Relaxed structures: amorphous Si59P21B15Zr5 oxide

A learned potential made each cell by melting and quenching, and DFT then relaxed it at 0 K.

A cell of the glass, with its volume free (B5O67P7Si19Zr2), relaxed in r2SCAN+rVV10:
100
Lattice="11.3175 0 0 0 11.3175 0 0 0 11.3175" pbc="T T T"
O 0.356 0.276 0.057
O 7.868 7.559 0.137
O 7.38 5.205 0.284
Si 10.429 10.809 0.654
O 9.191 0.695 0.819
Si 1.133 4.932 0.791
O 0.937 3.32 1.068
O 6.323 9.821 1.07
O 11.151 5.75 1.22
O 7.646 2.63 1.281
O 2.398 5.483 1.626
P 8.347 1.411 1.83
O 2.819 1.579 1.99
O 10.728 10.282 2.129
O 4.82 0.102 2.271
Si 1.562 2.529 2.318
P 6.119 10.659 2.262
O 7.287 0.44 2.432
O 8.912 6.044 2.368
Si 10.491 6.019 2.674
Si 4.083 1.397 2.98
O 0.355 1.606 2.96
O 9.177 1.881 3.042
O 5.235 2.526 2.977
O 6.924 4.57 3.024
O 4.408 4.965 3.2
Si 2.805 5.097 3.16
O 10.906 7.455 3.253
O 2.124 3.596 3.375
Si 7.721 5.909 3.415
O 6.77 7.238 3.387
O 6.196 9.858 3.545
O 10.791 4.693 3.585
Si 5.569 3.968 3.656
Zr 10.523 9.293 3.82
P 10.491 1.532 3.946
O 8.596 9.039 4.143
Si 7.055 8.598 4.207
O 2.318 5.975 4.372
O 10.327 0.191 4.539
O 3.623 1.057 4.458
B 11.049 4.097 4.797
O 10.538 2.704 4.896
O 8.405 5.82 4.885
O 5.843 3.826 5.234
O 0.509 9.027 5.337
O 6.456 8.468 5.68
O 0.372 4.53 5.834
Si 3.416 1.632 5.989
O 2.909 3.135 5.987
B 8.105 6.147 6.185
Zr 2.327 5.145 6.26
O 2.395 0.532 6.616
Si 5.702 4.721 6.61
O 4.305 5.466 6.568
O 1.317 7.023 6.734
P 0.835 8.421 6.701
O 4.821 1.426 6.771
O 6.947 5.776 6.752
O 9.04 6.887 6.863
O 5.903 10.648 6.975
Si 6.657 9.246 7.096
O 8.278 9.399 7.246
B 5.763 0.641 7.344
O 1.898 9.334 7.321
O 10.859 8.623 7.557
Si 9.29 8.218 7.726
O 6.013 3.717 7.84
Si 2.201 10.84 7.843
O 6.649 1.179 8.239
O 2 4.607 8.235
O 6.063 8.281 8.242
O 8.586 2.947 8.374
Si 6.973 2.713 8.622
O 0.983 0.041 8.739
O 3.54 10.65 8.754
O 10.954 4.103 8.909
O 4.032 6.974 9.054
P 1.144 4.08 9.306
O 9.024 8.027 9.287
Si 9.852 2.963 9.392
P 5.3 7.562 9.422
O 10.636 1.61 9.626
O 1.527 2.668 9.741
O 6.359 6.469 9.916
Si 0.939 1.064 10.017
O 6.751 2.969 10.222
O 7.227 9.908 10.219
P 3.437 10.766 10.363
O 2.666 0.789 10.524
O 1.311 5.046 10.509
Si 8.407 8.831 10.548
O 5.286 8.576 10.589
O 4.996 10.962 10.667
O 9.27 3.55 10.812
B 5.916 9.843 10.81
B 7.214 6.444 11
O 2.81 9.631 11.032
O 9.658 9.647 11.18
Si 7.735 3.683 11.271

A cell of the glass, with its volume free (B5O67P7Si20Zr), relaxed in r2SCAN+rVV10:
100
Lattice="11.2386 0 0 0 11.2386 0 0 0 11.2386" pbc="T T T"
Si 2.538 3.781 0.202
O 3.173 5.28 0.439
O 5.946 8.389 0.411
P 1.131 8.178 0.487
O 1.331 9.714 0.514
O 1.118 3.789 1.019
Si 2.524 10.687 1.043
O 3.51 2.775 1.051
O 2.266 7.582 1.312
Si 8.172 2.235 1.397
O 11.068 8.003 1.4
O 7.97 9.364 1.642
O 1.897 0.777 1.688
O 9.616 2.882 1.728
P 6.414 8.89 1.684
Si 2.972 6.167 1.785
O 8.417 0.601 1.855
O 5.88 10.302 2.139
O 3.37 9.918 2.195
Si 2.943 1.904 2.293
O 7.059 2.952 2.272
O 10.094 10.091 2.457
P 8.59 10.499 2.501
Si 1.174 4.037 2.637
O 4.259 6.62 2.593
B 9.718 3.865 2.724
O 6.449 5.229 2.744
O 1.946 5.46 2.819
P 10.615 8.564 2.823
O 4.199 1.063 2.877
O 6.388 7.963 2.922
Si 4.545 10.739 2.965
B 7.296 4.137 3.147
O 8.672 4.544 3.177
O 2.077 2.837 3.287
O 10.956 4.115 3.269
Si 5.698 6.483 3.319
O 9.587 7.769 3.448
O 0.673 8.893 3.597
O 8.032 10.483 3.928
O 4.857 10.318 4.491
O 6.48 1.279 4.587
O 7 3.737 4.574
O 2.365 10.471 4.813
O 5.559 6.51 4.932
O 11.079 10.955 4.947
O 4.591 2.954 4.956
Si 0.928 9.766 5.011
P 6.016 2.711 5.136
Si 7.655 0.338 5.164
O 8.993 1.217 5.317
Si 3.736 10.402 5.648
Si 10.425 0.793 5.962
O 8.449 6.529 6.044
O 0.11 2.101 6.094
O 1.32 4.595 6.092
O 3.382 5.999 6.172
O 0.95 8.881 6.321
Si 5.015 6.163 6.397
O 10.006 4.269 6.509
O 7.209 10.791 6.487
O 3.849 0.491 6.605
O 3.849 9.114 6.582
O 6.505 2.561 6.656
O 9.415 8.739 6.665
Si 0.181 3.568 6.777
B 9.203 7.415 6.83
P 2.24 5.433 7.04
O 5.471 4.82 7.128
Si 8.999 5.362 7.099
O 10.109 0.018 7.339
O 5.369 7.309 7.481
O 1.508 6.591 7.668
O 2.429 2.107 7.811
Si 6.492 3.774 7.766
P 3.013 0.726 7.918
O 7.908 4.529 7.929
O 9.731 6.632 7.885
Si 9.773 9.765 7.916
Si 4.62 8.654 7.972
O 2.82 4.476 8.077
Si 7.065 10.602 8.115
O 2.061 10.824 8.125
O 0.614 3.514 8.329
Zr 1.495 8.592 8.267
O 5.716 9.765 8.399
B 2.017 3.33 8.632
O 8.354 9.832 8.701
O 10.97 9.297 8.848
O 7.069 0.79 8.855
O 4.13 0.811 8.995
O 3.41 8.472 9
O 6.135 3.156 9.22
Si 6.621 1.818 10.009
O 2.372 3.184 9.986
B 4.312 0.573 10.342
O 0.995 7.638 10.369
O 5.435 1.103 10.885
O 3.429 11.049 11.012
O 7.812 2.117 11.065

A cell of the glass, with its volume free (B5O67P7Si19Zr2), relaxed in r2SCAN+rVV10:
100
Lattice="11.331 0 0 0 11.331 0 0 0 11.331" pbc="T T T"
Si 9.438 5.39 0.033
O 6.508 9.603 0.048
O 4.152 0.513 0.119
O 3.885 9.421 0.256
Si 7.879 10.413 0.276
P 3.104 10.779 0.382
O 5.289 7.264 0.53
Si 5.297 8.829 0.831
O 1.175 2.292 1.039
O 10.188 4.725 1.279
O 4.588 2.326 1.572
O 6.402 4.733 1.724
Zr 0.781 4.372 1.819
O 8.111 10.664 1.876
O 2.888 10.888 2.009
O 2.977 4.17 2.193
O 8.495 8.184 2.367
O 5.406 9.237 2.409
O 1.32 6.177 2.549
P 3.913 3.124 2.676
O 2.511 8.558 2.695
P 8.354 9.518 2.935
O 0.65 10.206 2.913
P 2.206 10.036 3.119
Si 6.318 4.6 3.27
O 0.433 3.329 3.475
Si 2.113 7.17 3.483
B 5.849 9.88 3.519
O 10.762 1.152 3.61
O 3.229 2.114 3.621
O 4.994 3.686 3.643
O 9.546 10.061 3.754
O 7.174 9.728 3.944
Si 10.912 10.905 3.927
B 0.361 2.112 4.009
O 6.047 6.024 3.999
O 7.515 3.838 4.055
O 3.443 6.557 4.224
O 5.079 10.725 4.239
O 2.563 10.388 4.489
O 1.115 7.713 4.662
Si 4.889 6.58 4.93
O 1.222 1.711 5.039
Si 2.777 2.103 5.195
O 5.268 8.071 5.418
Si 8.156 3.931 5.52
O 9.808 4.143 5.456
O 11.218 10.714 5.509
O 10.289 6.533 5.728
Si 4.965 11.313 5.743
B 9.492 5.462 5.793
O 3.82 1.116 5.937
Si 0.469 7.006 5.92
O 6.442 0.583 6.038
O 2.852 3.557 5.964
O 8.131 5.497 6.114
O 4.955 5.684 6.358
O 1.414 5.816 6.401
O 9.1 0.618 6.454
O 7.627 2.816 6.522
Si 10.616 0.169 6.768
Si 7.646 1.232 6.867
Si 5.263 8.635 6.936
O 4.727 10.138 6.871
Si 2.137 4.527 7.039
O 0.29 8.203 7.062
O 9.099 8.492 7.335
O 0.227 1.276 7.43
O 6.74 8.516 7.573
P 4.564 6.028 7.84
O 4.263 7.583 7.772
O 1.064 3.728 7.905
P 10.511 8.824 7.894
O 10.622 10.334 7.95
O 3.253 5.228 8.053
B 7.931 8.248 8.126
O 7.413 0.956 8.425
Si 0.102 2.544 8.41
O 9.846 2.859 8.424
O 5.56 5.747 8.896
O 10.668 8.316 9.31
O 8.122 7.838 9.4
B 9.24 3.491 9.496
Si 7.245 1.588 9.905
O 0.544 2.172 9.924
O 8.075 2.986 10.003
O 9.885 4.569 9.997
O 5.713 1.822 10.223
Si 9.411 8.125 10.394
O 2.909 2.375 10.474
O 7.904 0.525 10.928
P 1.521 2.787 10.984
O 4.746 3.919 11.015
O 1.838 10.781 10.998
O 1.347 4.305 11.066
O 7.864 5.553 11.128
O 9.139 9.546 11.064
Si 4.447 2.27 11.182
Zr 5.916 5.45 11.235
O 9.966 6.942 11.273

A cell of the glass, with its volume free (B5O69P7Si20Zr2), relaxed in r2SCAN+rVV10:
103
Lattice="11.2793 0 0 0 11.2793 0 0 0 11.2793" pbc="T T T"
O 7.284 10.319 0.112
O 7.838 7.786 0.152
Si 3.301 3.897 0.316
O 0.551 5.041 0.287
P 1.673 8.372 0.29
O 4.856 3.346 0.558
O 4.826 10.98 0.617
Si 8.497 6.446 0.689
O 6.576 1.534 0.839
O 8.888 3.018 0.891
O 10.076 6.743 0.943
Si 6.349 11.171 1.084
P 0.129 6.05 1.251
O 1.071 7.347 1.314
O 2.195 9.462 1.303
O 1.13 0.562 1.601
O 2.917 4.595 1.696
O 7.868 5.962 2.083
B 9.07 2.797 2.232
P 1.455 10.575 2.198
O 6.813 11.055 2.644
O 0.103 5.643 2.755
O 0.249 9.777 2.826
O 10.126 3.354 2.882
O 9.295 8.582 2.893
O 8.204 2.026 2.974
O 5.555 6.948 3.112
O 6.181 4.402 3.164
O 9.446 11.11 3.175
Si 2.867 4.149 3.253
Si 6.787 5.915 3.266
O 2.54 10.706 3.338
P 10.042 9.702 3.434
Si 7.976 0.525 3.509
O 4.153 3.176 3.507
O 1.426 3.466 3.517
Si 11.274 4.204 3.592
B 5.257 3.858 3.996
O 3.069 5.5 4.107
O 2.296 8.277 4.051
Zr 4.074 7.168 4.392
P 2.854 9.644 4.468
O 7.411 6.171 4.734
O 4.325 9.419 4.661
O 10.285 9.703 4.978
O 7.72 0.402 5.104
O 10.941 4.532 5.125
O 5.352 4.064 5.348
O 9.668 7.202 5.515
O 2.082 10.223 5.659
O 5.664 1.658 5.972
Si 8.332 6.418 6.014
O 3.09 2.628 6.118
Si 10.296 8.531 6.141
Si 4.712 2.902 6.297
O 4.607 6.921 6.256
Si 7.016 0.968 6.473
Si 10.369 4.475 6.638
O 8.83 5.008 6.633
O 0.539 8.308 6.551
Si 1.658 9.391 7.035
O 10.385 2.957 7.19
O 7.675 7.352 7.185
O 7.939 2.03 7.259
O 9.411 8.993 7.449
O 4.047 11.177 7.409
O 2.874 8.482 7.509
O 6.603 11.078 7.549
O 11.195 5.477 7.634
Si 4.329 7.795 7.567
O 5.403 9.005 7.635
Si 2.86 3.103 7.688
O 2.05 4.488 7.71
O 4.505 3.364 7.867
B 8.232 8.384 7.92
P 5.193 10.512 8.027
Si 9.324 2.141 8.125
B 1.181 5.439 8.138
O 0.997 10.377 8.061
O 9.755 0.651 8.483
O 2.2 2.068 8.686
O 4.299 6.891 8.908
O 1.619 6.383 9.04
O 7.686 8.79 9.088
O 9.189 3.055 9.48
Zr 10.94 10.691 9.49
O 5.166 10.454 9.574
Si 3.048 6.446 9.815
O 5.068 1.499 10.142
Si 2.08 1.411 10.173
O 0.573 0.89 10.35
O 3.073 0.156 10.358
O 6.849 3.268 10.422
B 4.458 0.05 10.524
O 3.416 5.037 10.47
O 0.797 8.965 10.558
Si 8.117 9.168 10.622
O 9.614 9.695 10.601
Si 8.432 3.647 10.757
O 8.441 5.254 10.867
O 2.898 7.639 10.987
P 5.802 2.391 11.104
O 2.427 2.636 11.192

A cell of the glass, with its volume free (B5O67P7Si20Zr), relaxed in r2SCAN+rVV10:
100
Lattice="11.177 0 0 0 11.177 0 0 0 11.177" pbc="T T T"
O 4.512 5.314 0.162
Si 10.582 10.57 0.154
P 6.884 2.851 0.288
O 8.217 2.338 0.551
O 3.449 3.243 0.628
O 2.709 10.128 0.586
O 6.68 6.635 0.744
O 0.084 0.513 1.084
O 9.624 9.635 1.078
O 4.41 0.868 1.34
O 1.496 5.907 1.488
O 5.961 3.01 1.559
Si 4.391 2.478 1.654
Si 3.291 10.965 1.804
O 10.69 7.462 2.085
Si 6.821 7.04 2.285
Si 9.56 8.571 2.265
O 8.109 7.968 2.447
Si 0.619 1.076 2.468
O 2.192 0.741 2.561
Si 0.423 6.256 2.613
O 0.265 2.614 2.73
O 3.985 9.934 2.797
O 10.566 5.046 2.917
O 5.573 7.867 2.854
O 7.073 5.679 3.17
O 4.059 2.621 3.27
O 1.211 9.401 3.378
O 11.046 0.334 3.744
Si 10.685 3.651 3.695
Si 4.537 8.751 3.696
O 9.864 9.33 3.703
O 1.173 6.55 4.035
P 0.052 9.991 4.039
O 9.134 3.112 4.054
O 3.345 7.735 4.121
B 6.463 5.177 4.257
B 3.774 1.909 4.383
O 4.383 0.777 4.817
O 6.926 3.984 4.841
O 5.405 5.759 4.84
P 2.234 7.12 5.021
O 5.201 9.453 5.002
O 0.206 3.843 5.122
O 2.763 2.45 5.222
P 8.263 3.387 5.3
O 2.938 5.813 5.577
O 0.114 9.937 5.605
Si 4.927 10.806 5.848
O 7.928 2.06 5.965
O 1.706 7.937 6.097
O 8.959 10.805 6.129
Si 4.458 5.698 6.154
O 8.963 4.282 6.297
O 6.267 0.195 6.529
P 10.113 10.087 6.631
P 2.436 2.304 6.72
O 1.472 1.072 6.852
O 4.607 4.318 6.923
Zr 10.931 4.027 7.047
O 4.862 6.931 7.096
O 9.859 8.644 7.146
O 3.956 10.453 7.093
Si 7.089 1.378 7.218
O 1.762 3.529 7.262
O 3.698 2.013 7.525
O 7.379 7.614 7.575
O 10.589 2.129 7.755
O 10.893 10.791 7.827
O 6.169 2.549 7.856
P 0.406 1.01 8.116
Si 4.719 3.225 8.115
O 10.916 5.57 8.205
Si 5.887 7.451 8.232
Si 8.734 8.158 8.271
O 7.992 0.847 8.426
Si 4.218 10.064 8.652
O 5.318 8.868 8.76
O 8.34 9.458 9.097
O 9.439 7.092 9.23
O 2.792 9.613 9.232
B 10.574 6.313 9.301
O 1.089 1.043 9.393
O 6.05 6.361 9.405
O 4.806 0.171 9.491
O 4.264 3.742 9.513
Si 8.215 10.964 9.63
O 9.612 0.157 10.309
B 5.854 0.606 10.252
O 2.376 4.925 10.393
O 5.953 1.957 10.538
O 0.097 6.279 10.454
Si 2.043 9.225 10.609
O 0.464 9.601 10.585
O 6.904 10.97 10.58
B 3.62 4.296 10.773
O 6.88 4.25 10.755
O 2.261 7.644 10.848
Si 5.98 5.642 10.851
Si 1.612 6.157 11.053

A cell of the glass, with its volume free (B5O67P7Si19Zr2), relaxed in r2SCAN+rVV10:
100
Lattice="11.1417 0 0 0 11.1417 0 0 0 11.1417" pbc="T T T"
O 5.82 6.754 0.285
O 6.431 4.136 0.619
O 8.33 5.968 0.565
Si 9.028 2.015 0.743
P 6.323 0.769 0.865
Si 5.025 3.335 0.851
O 9.164 3.558 1.195
O 10.905 5.536 1.215
O 1.209 10.972 1.204
O 10.276 1.228 1.326
O 7.693 1.346 1.383
O 5.305 1.816 1.412
Si 9.338 5.127 1.491
O 2.032 6.623 1.613
O 6.059 10.65 1.733
Si 5.618 7.471 1.753
O 4.256 8.351 1.882
O 4.251 4.085 2.045
O 6.893 8.444 2.025
P 0.866 6.026 2.225
Si 0.093 0.396 2.329
B 6.936 9.76 2.371
O 5.649 6.235 2.807
O 9.003 5.645 2.983
O 10.397 10.318 2.999
O 1.125 4.739 3.116
B 3.992 8.852 3.139
O 7.818 10.281 3.239
Si 4.801 4.959 3.29
O 0.105 6.948 3.26
O 0.835 1.277 3.406
O 2.781 9.492 3.423
Si 9.759 6.729 3.925
Si 9.189 9.818 3.968
O 3.495 5.38 4.132
O 9.159 8.2 4.059
O 4.94 8.741 4.098
O 5.749 4.028 4.213
Si 2.113 4.627 4.412
P 2.599 10.048 4.905
O 3.219 0.308 5.01
O 2.183 3.154 4.951
O 1.139 10.265 5.237
Zr 1.404 1.362 5.359
O 8.032 4.31 5.429
O 9.741 6.024 5.375
B 4.691 8.616 5.537
O 9.142 10.425 5.467
O 1.448 5.564 5.639
Si 6.449 4.001 5.652
O 3.264 9.021 5.817
O 10.599 1.437 5.921
O 4.785 7.232 5.925
B 8.789 5.29 6.021
O 6.17 2.502 6.292
O 5.582 9.482 6.277
Si 9.784 0.24 6.605
O 5.838 5.018 6.723
P 1.491 5.221 7.121
Si 5.365 6.492 7.193
O 8.568 5.571 7.321
O 0.01 4.736 7.421
O 2.417 4.109 7.483
O 8.644 0.825 7.65
O 1.655 1.161 7.629
O 10.741 10.52 7.6
O 5.798 0.504 7.659
P 5.753 2.015 7.712
O 6.608 7.323 7.806
Si 5.763 10.017 7.754
O 1.751 6.494 7.933
O 4.417 2.508 8.133
O 9.468 3.188 8.207
O 2.025 9.723 8.293
Si 0.995 10.972 8.251
O 4.337 6.252 8.411
B 7.456 8.208 8.412
O 7.195 9.534 8.402
O 6.918 2.504 8.639
Si 8.472 1.973 8.744
P 10.581 4.092 8.753
Si 8.507 6.015 8.839
O 4.612 9.562 8.803
O 8.563 7.632 9.024
Si 2.933 6.404 9.174
Zr 2.761 3.145 9.396
Si 3.139 9.344 9.388
O 0.493 3.398 9.52
O 9.888 5.275 9.481
O 7.208 5.354 9.546
O 0.637 0.011 9.898
O 2.894 7.835 9.902
O 2.56 5.086 9.977
O 8.926 1.834 10.273
O 6.269 0.535 10.565
O 4.281 3.271 10.609
O 2.893 10.366 10.672
O 2.237 1.64 10.845
P 1.74 0.226 10.967
Si 6.872 5.553 11.12
